Relaxed structures: P63/mmc Tm(10-11) on R-3m BaGeF6(11-20)

4 cells of Tm(10-11) on 3 of BaGeF6(11-20), with [1-210] along [0001]; the film is strained by +0.1% and −0.5% in the plane and +0.2% along its normal. The learned potential PET-MAD placed the film on the substrate, for up to three pairs of terminations. DFT then relaxed up to 6 Å on each side of the interface, with the rest of the substrate held and the rest of the film rigid, and the same atoms of each slab alone.

The strained slab of P63/mmc Tm(10-11) alone (Tm40), relaxed in r2SCAN+rVV10:
40
Lattice="3.4507 6.157 0 -10.9857 6.157 0 0 0 25.6" pbc="T T F"
Tm -0.659 3.162 7.391
Tm -7.014 4.701 7.391
Tm 1.066 6.241 7.392
Tm -5.289 7.78 7.391
Tm -4.003 3.014 7.809
Tm -2.277 6.092 7.808
Tm -8.633 7.631 7.809
Tm -6.907 10.71 7.808
Tm -0.185 0.874 9.93
Tm 1.54 3.953 9.93
Tm -4.816 5.492 9.93
Tm -3.09 8.571 9.93
Tm -1.872 3.842 10.377
Tm -8.228 5.382 10.377
Tm -0.148 6.921 10.378
Tm -6.503 8.46 10.377
Tm -4.373 3.221 12.59
Tm -2.648 6.3 12.59
Tm -9.003 7.839 12.59
Tm -7.278 10.918 12.59
Tm -1.408 1.56 13.038
Tm 0.317 4.638 13.038
Tm -6.038 6.177 13.038
Tm -4.313 9.256 13.038
Tm -2.187 4.02 15.421
Tm -8.543 5.559 15.421
Tm -0.462 7.098 15.421
Tm -6.817 8.638 15.421
Tm 0.761 2.368 15.886
Tm -5.595 3.907 15.886
Tm 2.486 5.446 15.886
Tm -3.869 6.986 15.886
Tm -1.761 1.755 18.111
Tm -0.035 4.834 18.111
Tm -6.391 6.373 18.111
Tm -4.666 9.451 18.111
Tm -3.449 4.728 18.546
Tm -9.804 6.267 18.546
Tm -1.723 7.806 18.546
Tm -8.079 9.346 18.546
